Relaxed point defects in BaPSe3 (P21/c)

Each is one defect in a periodic cell, named by the atoms that it adds and removes. Nearby atoms may have rearranged, and its site needn't be the most stable one. Unless it was free, the lattice is the bulk crystal's, which may come from another functional.

One interstitial H atom (Ba12HP12Se36, charge +1), loosely relaxed in r2SCAN+rVV10:
61
Lattice="7.0352 7.8631 -0.0182 7.209 0 10.3351 6.8615 -7.8631 -10.3715" pbc="T T T"
Se 12.585 -1.587 -10.11
H 8.307 -5.092 -8.49
Ba 13.592 0.511 -7.752
Se 7.603 -4 -7.727
Ba 10.919 -3.173 -7.742
P 10.137 -6.951 -5.821
P 10.165 0.874 -5.786
Se 11.777 2.328 -5.582
Se 11.77 -5.531 -5.536
Se 12.671 -1.638 -5.35
Se 8.275 -6.189 -4.961
Se 8.319 1.651 -4.906
Se 9.194 -2.341 -4.823
P 10.786 -0.88 -4.525
Se 6.541 -4.102 -2.662
Se 13.564 -4.077 -2.653
Ba 10.209 -4.633 -2.584
Ba 7.266 -0.71 -2.607
Ba 14.321 -0.651 -2.561
Se 3.947 -0.156 -2.559
Se 17.978 -0.125 -2.558
Ba 10.251 3.228 -2.592
Se 10.968 -0.158 -2.479
P 6.712 3.052 -0.662
P 13.752 -4.859 -0.636
P 13.745 3.068 -0.623
Se 8.32 1.605 -0.391
Se 9.192 -2.279 -0.272
Se 16.308 -2.296 -0.304
Se 15.375 1.634 -0.334
Se 9.204 5.595 -0.321
Se 4.855 2.321 0.244
Se 11.916 -5.563 0.304
Se 5.71 -1.553 0.318
Se 11.893 2.304 0.257
P 14.467 -3.072 0.523
P 7.346 4.833 0.539
P 7.314 -3.004 0.596
Se 12.85 -1.647 0.558
Se 10.13 0.136 2.465
Se 17.173 0.116 2.509
Se 3.081 0.22 2.493
Ba 10.85 4.692 2.544
Ba 10.72 -3.254 2.595
Ba 6.796 0.724 2.553
Ba 13.845 0.817 2.604
Se 7.522 4.152 2.609
Se 14.485 4.176 2.646
P 10.312 0.874 4.508
Se 12.836 -1.638 4.844
Se 11.886 2.365 4.764
Se 12.77 6.249 4.868
Se 8.454 1.614 5.398
Se 9.362 -2.346 5.529
Se 9.312 5.558 5.534
P 10.973 -0.888 5.733
P 10.925 7.006 5.768
Se 13.726 3.768 7.626
Ba 7.425 -0.721 7.7
Ba 10.405 3.203 7.709
Se 8.505 1.556 9.994

One interstitial H atom (Ba12HP12Se36, charge -1), loosely relaxed in r2SCAN+rVV10:
61
Lattice="7.0352 7.8631 -0.0182 7.209 0 10.3351 6.8615 -7.8631 -10.3715" pbc="T T T"
Se 12.587 -1.621 -10.072
Ba 13.64 0.66 -7.859
Ba 10.75 -3.185 -7.82
Se 7.381 -3.789 -7.714
P 10.111 -6.988 -5.828
P 10.152 0.895 -5.798
Se 11.703 -5.515 -5.578
Se 11.775 2.335 -5.569
Se 12.65 -1.626 -5.473
Se 8.251 -6.25 -4.939
Se 8.308 1.661 -4.895
Se 9.193 -2.32 -4.812
P 10.803 -0.869 -4.573
Se 13.517 -4.063 -2.69
Ba 10.197 -4.671 -2.619
Se 6.53 -4.044 -2.641
Ba 14.317 -0.728 -2.62
Se 18.005 -0.148 -2.572
Ba 10.205 3.261 -2.567
Ba 7.366 -0.691 -2.508
Se 3.968 -0.13 -2.486
Se 10.999 -0.133 -2.532
H 6.187 1.562 -1.742
P 6.596 2.674 -0.927
P 13.731 -4.793 -0.647
P 13.764 3.066 -0.624
Se 15.351 1.579 -0.406
Se 9.263 -2.342 -0.251
Se 16.238 -2.286 -0.3
Se 8.458 1.606 -0.307
Se 9.175 5.548 -0.299
Se 11.876 -5.539 0.246
Se 4.779 2.319 0.345
Se 11.906 2.323 0.259
Se 5.795 -1.578 0.416
Se 12.786 -1.561 0.363
P 7.271 4.641 0.444
P 7.393 -3.051 0.641
P 14.383 -3.037 0.588
Se 3.059 0.145 2.502
Se 10.141 0.157 2.522
Se 17.159 0.17 2.489
Ba 10.781 4.66 2.526
Ba 10.925 -3.188 2.608
Ba 13.833 0.746 2.581
Ba 6.814 0.81 2.565
Se 7.488 4.118 2.601
Se 14.638 4.067 2.658
P 10.335 0.906 4.563
Se 11.923 2.382 4.78
Se 12.807 6.265 4.837
Se 12.862 -1.582 4.915
Se 9.399 -2.301 5.545
Se 8.486 1.653 5.463
Se 9.366 5.514 5.534
P 11.001 -0.841 5.8
P 10.962 6.991 5.752
Se 13.77 3.961 7.575
Ba 7.459 -0.703 7.785
Ba 10.477 3.243 7.776
Se 8.492 1.633 9.952

One interstitial H atom (Ba12HP12Se36, charge -3), relaxed in r2SCAN+rVV10:
61
Lattice="7.0352 7.8631 -0.0182 7.209 0 10.3351 6.8615 -7.8631 -10.3715" pbc="T T T"
Se 12.654 -1.663 -9.828
Ba 10.704 -3.275 -7.769
Ba 13.683 0.669 -7.792
Se 7.392 -3.836 -7.672
P 10.157 0.854 -5.858
P 10.201 -7.08 -5.832
Se 11.779 2.315 -5.636
Se 11.728 -5.521 -5.544
Se 12.677 -1.703 -5.464
Se 8.288 1.761 -4.974
Se 8.326 -6.348 -4.911
Se 9.196 -2.287 -4.738
P 10.847 -0.855 -4.583
Se 6.457 -3.987 -2.686
Ba 10.205 -4.72 -2.594
Se 13.47 -4.034 -2.648
Ba 14.467 -0.8 -2.629
Ba 7.244 -0.498 -2.619
Se 11.085 -0.066 -2.56
Ba 10.141 3.242 -2.598
Se 3.914 -0.248 -2.526
Se 17.908 -0.074 -1.916
P 13.69 3.123 -0.67
P 6.701 3.29 -0.74
P 13.695 -4.812 -0.62
Se 15.273 1.634 -0.458
Se 9.225 -2.275 -0.373
H 17.699 0.144 -0.449
Se 8.285 1.707 -0.418
Se 16.275 -2.411 -0.298
Se 9.169 5.557 -0.2
Se 4.86 2.367 0.242
Se 11.85 2.368 0.257
Se 11.864 -5.41 0.393
Se 12.866 -1.577 0.394
Se 5.808 -1.51 0.382
P 14.427 -3.105 0.615
P 7.383 -3.003 0.563
P 7.388 4.684 0.858
Se 17.172 0.061 2.442
Se 3.067 0.226 2.438
Se 10.026 0.066 2.458
Ba 6.805 0.962 2.502
Ba 10.901 -3.153 2.591
Ba 13.843 0.783 2.57
Se 14.666 4.056 2.556
Ba 10.877 4.728 2.569
Se 7.67 4.205 3.021
Se 5.907 -1.544 4.485
P 10.225 0.843 4.503
Se 11.847 2.297 4.765
Se 12.835 -1.583 4.856
Se 9.369 -2.389 5.514
Se 8.397 1.487 5.527
Se 9.585 5.499 5.588
P 10.937 -0.895 5.737
P 11.234 6.992 5.722
Se 13.736 3.442 7.006
Ba 10.499 3.098 7.725
Ba 14.171 6.76 7.697
Se 8.338 1.481 9.852

One interstitial H atom (Ba12HP12Se36, charge -2, atomic moments summing to 0.6 μB), loosely relaxed in r2SCAN+rVV10:
61
Lattice="7.0352 7.8631 -0.0182 7.209 0 10.3351 6.8615 -7.8631 -10.3715" pbc="T T T"
Se 12.599 -1.593 -10.058
Ba 13.643 0.654 -7.861
Ba 10.773 -3.189 -7.84
Se 7.383 -3.787 -7.706
P 10.109 -6.989 -5.825
P 10.15 0.886 -5.791
Se 11.705 -5.512 -5.576
Se 11.777 2.326 -5.563
Se 12.655 -1.635 -5.478
Se 8.246 -6.247 -4.936
Se 8.307 1.664 -4.895
Se 9.184 -2.322 -4.821
P 10.803 -0.873 -4.574
Se 13.512 -4.049 -2.71
Ba 10.193 -4.671 -2.617
Se 6.542 -4.045 -2.646
Ba 14.31 -0.723 -2.626
Se 18.005 -0.139 -2.571
Ba 7.385 -0.687 -2.491
Se 3.959 -0.137 -2.483
Se 10.988 -0.124 -2.531
Ba 10.176 3.272 -2.532
H 6.179 1.525 -1.778
P 6.585 2.637 -0.959
P 13.72 -4.789 -0.658
P 13.76 3.06 -0.619
Se 15.36 1.574 -0.4
Se 16.242 -2.273 -0.309
Se 8.497 1.572 -0.306
Se 9.209 5.612 -0.258
Se 9.288 -2.344 -0.24
Se 11.883 2.297 0.248
Se 11.861 -5.538 0.251
Se 4.72 2.291 0.331
Se 5.797 -1.586 0.415
Se 12.784 -1.56 0.365
P 7.293 4.648 0.455
P 7.404 -3.058 0.648
P 14.388 -3.037 0.585
Se 3.053 0.129 2.511
Se 10.137 0.154 2.525
Se 17.161 0.168 2.491
Ba 6.806 0.858 2.528
Ba 10.772 4.66 2.526
Ba 10.925 -3.184 2.618
Ba 13.829 0.755 2.583
Se 7.485 4.165 2.649
Se 14.632 4.062 2.677
P 10.328 0.895 4.571
Se 11.921 2.374 4.784
Se 12.809 6.29 4.819
Se 12.867 -1.575 4.923
Se 9.394 -2.309 5.545
Se 8.476 1.641 5.466
Se 9.363 5.52 5.537
P 10.964 6.998 5.749
P 10.994 -0.842 5.802
Se 13.788 3.951 7.504
Ba 7.465 -0.733 7.794
Ba 10.499 3.236 7.776
Se 8.492 1.646 9.95

One interstitial H atom (Ba12HP12Se36, atomic moments summing to 0.6 μB), loosely relaxed in r2SCAN+rVV10:
61
Lattice="7.0352 7.8631 -0.0182 7.209 0 10.3351 6.8615 -7.8631 -10.3715" pbc="T T T"
Se 12.61 -1.582 -10.076
H 8.252 -5.043 -8.405
Ba 10.778 -3.163 -7.792
Ba 13.589 0.585 -7.744
Se 7.62 -4.153 -7.394
P 10.128 -7.006 -5.78
P 10.123 0.882 -5.811
Se 11.714 -5.52 -5.577
Se 11.735 2.331 -5.589
Se 12.627 -1.642 -5.419
Se 8.268 1.635 -4.93
Se 8.294 -6.342 -4.802
Se 9.183 -2.34 -4.814
P 10.764 -0.868 -4.56
Se 6.514 -4.071 -2.684
Se 13.571 -4.123 -2.703
Ba 10.239 -4.661 -2.592
Ba 14.287 -0.761 -2.579
Ba 7.276 -0.714 -2.604
Se 3.95 -0.167 -2.555
Se 18.073 -0.136 -2.552
Ba 10.224 3.216 -2.616
Se 10.959 -0.13 -2.522
P 13.739 3.071 -0.656
P 13.774 -4.738 -0.617
P 6.718 3.057 -0.638
Se 16.297 -2.255 -0.405
Se 8.322 1.6 -0.38
Se 15.341 1.606 -0.405
Se 9.201 -2.288 -0.294
Se 9.219 5.573 -0.297
Se 11.877 2.342 0.237
Se 11.928 -5.52 0.282
Se 12.727 -1.533 0.325
Se 4.858 2.318 0.254
Se 5.738 -1.559 0.352
P 14.42 -2.928 0.548
P 7.338 -3.027 0.59
P 7.355 4.831 0.576
Ba 10.843 -3.209 2.534
Se 17.141 0.144 2.477
Se 3.064 0.159 2.533
Se 10.118 0.157 2.471
Ba 13.807 0.76 2.525
Ba 6.782 0.742 2.575
Se 7.529 4.136 2.638
Se 14.567 4.11 2.619
Ba 10.871 4.687 2.566
P 10.316 0.88 4.516
Se 12.851 -1.624 4.843
Se 11.91 2.348 4.759
Se 12.839 6.231 4.868
Se 8.465 1.628 5.415
Se 9.38 -2.346 5.507
Se 9.383 5.524 5.553
P 10.984 -0.887 5.73
P 10.997 6.979 5.788
Ba 7.479 -0.697 7.738
Ba 10.404 3.207 7.737
Se 13.736 3.785 7.652
Se 8.5 1.624 10.008
